Relaxed structures from a DFT study of the ligand transfer O* + Hacac → O-H* + acac*, which hands acac to a top Zr atom (originally bonded to 6 O) on bare monoclinic ZrO2(-111)

They can include metastable forms and reference structures, such as a clean host or a free molecule. Learned potentials proposed many of the starting structures, and made any amorphous part.

A slab (C5H8O74Zr36), relaxed in r2SCAN+rVV10 with the first 36 atoms held:
123
Lattice="11.9703 0 0 -4.9808 11.1149 0 0 0 27.5" pbc="T T F"
O 8.003 3.232 6
O 2.352 6.937 6
O -3.298 10.642 6
O 10.682 0.442 6.446
O 5.031 4.147 6.446
O -0.619 7.852 6.446
O 4.436 0.532 6.537
O -1.214 4.237 6.537
O 5.106 7.942 6.537
O 8.232 0.659 6.926
Zr 9.528 2.347 6.899
O 2.582 4.364 6.926
Zr 3.877 6.052 6.899
O -3.069 8.069 6.926
Zr -1.773 9.757 6.899
O 1.8 2.027 7.142
O 8.12 5.732 7.142
O 2.47 9.437 7.142
Zr 3.832 2.599 7.155
Zr -1.819 6.304 7.155
Zr 4.501 10.009 7.155
Zr 6.307 0.128 7.431
Zr 0.589 0.353 7.428
Zr 0.657 3.833 7.431
Zr 6.909 4.058 7.428
Zr 6.976 7.538 7.431
Zr 1.258 7.763 7.428
O 5.876 2.143 7.948
O 0.226 5.848 7.948
O 6.546 9.553 7.948
O -0.562 2.257 8.149
O 5.758 5.962 8.149
O 0.108 9.667 8.149
O 8.593 3.098 8.498
O 2.943 6.803 8.498
O -2.708 10.508 8.498
O 3.772 2.956 9.134
O -1.877 6.651 9.141
O 4.444 10.374 9.138
O 6.692 0.212 9.512
O 1.04 3.919 9.509
O 7.366 7.62 9.512
O 0.243 0.302 9.737
O 6.562 4.009 9.737
O 0.914 7.713 9.736
Zr -0.111 5.766 10.049
Zr 6.208 9.48 10.046
Zr 5.546 2.072 10.063
O 4.256 0.468 10.221
O -1.402 4.175 10.22
O 4.92 7.885 10.19
Zr -0.274 2.292 10.286
Zr 6.043 5.994 10.289
Zr 0.393 9.697 10.284
Zr 8.609 3.59 10.529
Zr 2.969 7.32 10.51
Zr -2.681 11.012 10.514
O 9.748 1.72 10.607
O 4.09 5.438 10.608
O -1.568 9.124 10.585
Zr 8.441 0.14 10.767
Zr 2.808 3.831 10.755
Zr -2.851 7.532 10.757
O 1.781 1.888 11.071
O 8.1 5.583 11.083
O 2.453 9.312 11.071
O 7.303 1.98 11.302
O 1.648 5.685 11.294
O -4.006 9.384 11.298
O 4.545 2.956 11.647
O -1.076 6.653 11.673
O 5.227 10.347 11.665
O -0.233 2.811 12.308
O 6.073 6.533 12.305
O 0.396 10.131 12.315
O 3.243 7.373 12.648
O 8.901 3.619 12.694
O -2.387 11.041 12.651
O 8.104 0.061 12.878
O 2.47 3.757 12.869
O -3.184 7.454 12.858
Zr 1.441 1.83 13.363
Zr 7.751 5.538 13.369
Zr 2.03 5.785 13.367
Zr 2.11 9.244 13.363
Zr -3.611 9.464 13.377
Zr 7.697 2.065 13.458
O 6.513 3.879 13.584
Zr 5.196 10.708 13.639
O 0.241 0.158 13.654
O 5.702 1.512 13.722
Zr 4.487 3.302 13.659
Zr -1.141 6.998 13.656
O 0.897 7.58 13.711
Zr -1.168 3.538 13.905
O 0.112 5.24 13.893
Zr 5.13 7.254 13.905
O 6.443 8.941 13.918
Zr -0.518 10.959 13.884
O 9.673 1.613 14.214
O 3.88 5.415 14.261
O -1.754 9.061 14.292
O 3.289 1.73 14.383
O -2.341 5.452 14.364
O 3.975 9.164 14.381
O 0.369 2.664 14.816
O 6.643 6.341 14.809
O 1.033 10.113 14.813
O 7.389 2.3 15.78
H 6.168 3.211 15.797
O 5.182 3.372 16.027
H 2.781 10.613 16.278
H 2.787 2.415 16.631
C 7.067 1.427 16.652
H 9.033 0.645 16.772
C 4.869 2.44 16.924
C 8.009 0.325 16.958
C 5.798 1.495 17.285
C 3.496 2.538 17.457
H 3.337 3.536 17.87
H 5.537 0.756 18.028
H 2.906 11.076 17.977
H 3.308 1.786 18.219

A slab (C5H8O74Zr36), relaxed in r2SCAN+rVV10 with the first 36 atoms held:
123
Lattice="11.9703 0 0 -4.9808 11.1149 0 0 0 27.5" pbc="T T F"
O 8.003 3.232 6
O 2.352 6.937 6
O -3.298 10.642 6
O 10.682 0.442 6.446
O 5.031 4.147 6.446
O -0.619 7.852 6.446
O 4.436 0.532 6.537
O -1.214 4.237 6.537
O 5.106 7.942 6.537
O 8.232 0.659 6.926
Zr 9.528 2.347 6.899
O 2.582 4.364 6.926
Zr 3.877 6.052 6.899
O -3.069 8.069 6.926
Zr -1.773 9.757 6.899
O 1.8 2.027 7.142
O 8.12 5.732 7.142
O 2.47 9.437 7.142
Zr 3.832 2.599 7.155
Zr -1.819 6.304 7.155
Zr 4.501 10.009 7.155
Zr 6.307 0.128 7.431
Zr 0.589 0.353 7.428
Zr 0.657 3.833 7.431
Zr 6.909 4.058 7.428
Zr 6.976 7.538 7.431
Zr 1.258 7.763 7.428
O 5.876 2.143 7.948
O 0.226 5.848 7.948
O 6.546 9.553 7.948
O -0.562 2.257 8.149
O 5.758 5.962 8.149
O 0.108 9.667 8.149
O 8.593 3.098 8.498
O 2.943 6.803 8.498
O -2.708 10.508 8.498
O 3.777 2.961 9.129
O -1.876 6.653 9.138
O 4.443 10.377 9.139
O 6.697 0.212 9.512
O 1.037 3.923 9.508
O 7.364 7.621 9.51
O 0.241 0.305 9.737
O 6.563 4.007 9.739
O 0.914 7.714 9.735
Zr -0.112 5.769 10.048
Zr 6.204 9.483 10.046
Zr 5.556 2.065 10.052
O 4.257 0.468 10.203
O -1.403 4.175 10.221
O 4.917 7.883 10.184
Zr -0.278 2.294 10.298
Zr 6.042 5.994 10.286
Zr 0.395 9.699 10.287
Zr 8.612 3.587 10.536
Zr 2.969 7.321 10.515
Zr -2.68 11.019 10.51
O 9.745 1.721 10.613
O 4.094 5.433 10.617
O -1.564 9.127 10.591
Zr 2.797 3.835 10.738
Zr -2.852 7.54 10.747
Zr 8.441 0.138 10.775
O 1.785 1.893 11.06
O 8.103 5.582 11.081
O 2.454 9.307 11.078
O 7.302 1.982 11.309
O 1.644 5.689 11.296
O -4.005 9.394 11.291
O 4.534 2.93 11.631
O -1.077 6.653 11.666
O 5.226 10.344 11.668
O -0.234 2.812 12.318
O 6.089 6.562 12.296
O 0.405 10.167 12.311
O -2.378 11.047 12.648
O 8.911 3.631 12.722
O 3.26 7.351 12.655
O 2.475 3.765 12.848
O -3.186 7.468 12.841
O 8.101 0.064 12.88
Zr 7.761 5.547 13.345
Zr 1.453 1.834 13.357
Zr 2.041 5.777 13.373
Zr 2.109 9.259 13.384
Zr -3.611 9.474 13.368
Zr 7.695 2.069 13.475
O 6.497 3.9 13.523
O 0.244 0.16 13.639
Zr 4.503 3.293 13.602
Zr -1.137 7.028 13.638
Zr 5.197 10.711 13.646
O 0.903 7.584 13.68
O 5.724 1.531 13.769
O 0.122 5.258 13.944
Zr 5.137 7.268 13.895
O 6.457 8.938 13.933
Zr -0.517 10.969 13.889
Zr -1.14 3.555 13.951
O 9.677 1.586 14.216
O 3.896 5.388 14.286
O -1.752 9.064 14.286
O 3.316 1.748 14.371
O -2.343 5.508 14.356
O 3.987 9.153 14.366
O 0.412 2.667 14.804
O 6.637 6.321 14.811
O 1.013 10.104 14.811
O 7.665 2.567 15.746
H 9.208 2.749 16.027
H 5.374 4.491 15.959
H 5.182 2.7 16.222
O 9.936 3.398 16.304
C 7.15 3.49 16.458
C 5.673 3.616 16.559
H -0.853 5.532 16.814
C 9.345 4.397 16.954
C 7.983 4.425 17.115
C -1.689 5.402 17.501
H 5.363 3.832 17.582
H 7.533 5.246 17.653
H -2.189 6.351 17.677
H -1.278 5.036 18.447

A slab (C5H8O74Zr36), relaxed in r2SCAN+rVV10 with the first 36 atoms held:
123
Lattice="11.9703 0 0 -4.9808 11.1149 0 0 0 27.5" pbc="T T F"
O 8.003 3.232 6
O 2.352 6.937 6
O -3.298 10.642 6
O 10.682 0.442 6.446
O 5.031 4.147 6.446
O -0.619 7.852 6.446
O 4.436 0.532 6.537
O -1.214 4.237 6.537
O 5.106 7.942 6.537
O 8.232 0.659 6.926
Zr 9.528 2.347 6.899
O 2.582 4.364 6.926
Zr 3.877 6.052 6.899
O -3.069 8.069 6.926
Zr -1.773 9.757 6.899
O 1.8 2.027 7.142
O 8.12 5.732 7.142
O 2.47 9.437 7.142
Zr 3.832 2.599 7.155
Zr -1.819 6.304 7.155
Zr 4.501 10.009 7.155
Zr 6.307 0.128 7.431
Zr 0.589 0.353 7.428
Zr 0.657 3.833 7.431
Zr 6.909 4.058 7.428
Zr 6.976 7.538 7.431
Zr 1.258 7.763 7.428
O 5.876 2.143 7.948
O 0.226 5.848 7.948
O 6.546 9.553 7.948
O -0.562 2.257 8.149
O 5.758 5.962 8.149
O 0.108 9.667 8.149
O 8.593 3.098 8.498
O 2.943 6.803 8.498
O -2.708 10.508 8.498
O 3.778 2.958 9.132
O -1.877 6.65 9.137
O 4.442 10.37 9.138
O 6.696 0.213 9.512
O 1.038 3.923 9.511
O 7.363 7.621 9.51
O 0.24 0.307 9.739
O 6.563 4.006 9.74
O 0.912 7.712 9.734
Zr 5.551 2.066 10.05
Zr -0.11 5.771 10.047
Zr 6.207 9.482 10.045
O 4.257 0.469 10.203
O -1.4 4.174 10.225
O 4.918 7.882 10.191
Zr -0.279 2.296 10.313
Zr 6.042 5.993 10.285
Zr 0.394 9.698 10.286
Zr 8.617 3.592 10.535
Zr 2.968 7.317 10.516
Zr -2.682 11.021 10.509
O 9.739 1.72 10.609
O 4.093 5.429 10.611
O -1.564 9.13 10.59
Zr 2.798 3.834 10.743
Zr -2.852 7.543 10.745
Zr 8.444 0.13 10.766
O 1.785 1.895 11.061
O 8.102 5.585 11.078
O 2.45 9.3 11.074
O 7.301 1.983 11.31
O 1.644 5.686 11.299
O -4.004 9.397 11.287
O 4.546 2.932 11.643
O -1.077 6.659 11.66
O 5.228 10.345 11.663
O -0.253 2.784 12.339
O 6.079 6.539 12.3
O 0.406 10.175 12.311
O -2.383 11.047 12.648
O 8.91 3.638 12.72
O 3.257 7.343 12.658
O 2.474 3.761 12.849
O -3.19 7.475 12.833
O 8.096 0.048 12.864
Zr 7.759 5.547 13.346
Zr 1.445 1.831 13.357
Zr 7.696 2.06 13.431
Zr 2.036 5.769 13.377
Zr 2.107 9.252 13.383
Zr -3.615 9.475 13.367
Zr 4.506 3.292 13.616
O 6.512 3.888 13.575
Zr -1.139 7.03 13.632
Zr 5.19 10.705 13.642
O 0.239 0.155 13.655
O 0.902 7.577 13.678
O 5.742 1.531 13.818
O 0.113 5.25 13.936
Zr 5.135 7.263 13.897
O 6.448 8.932 13.914
Zr -0.517 10.965 13.894
Zr -1.148 3.548 14.007
O 9.641 1.575 14.213
O 3.895 5.374 14.292
O -2.352 5.531 14.341
O -1.754 9.067 14.287
O 3.322 1.744 14.366
O 3.983 9.151 14.367
O 0.425 2.662 14.815
O 6.639 6.333 14.812
O 1.009 10.09 14.812
O 7.762 2.534 15.865
H 8.784 2.642 15.947
H 5.411 4.438 16.011
O 9.975 3.536 16.22
H 5.323 2.645 16.284
C 7.231 3.546 16.555
C 5.753 3.589 16.622
C 9.439 4.495 16.86
H -0.701 5.574 16.868
C 8.047 4.492 17.118
H -2.163 6.571 17.171
C -1.676 5.611 17.35
H 5.418 3.788 17.64
H 7.596 5.319 17.646
H -1.539 5.509 18.431
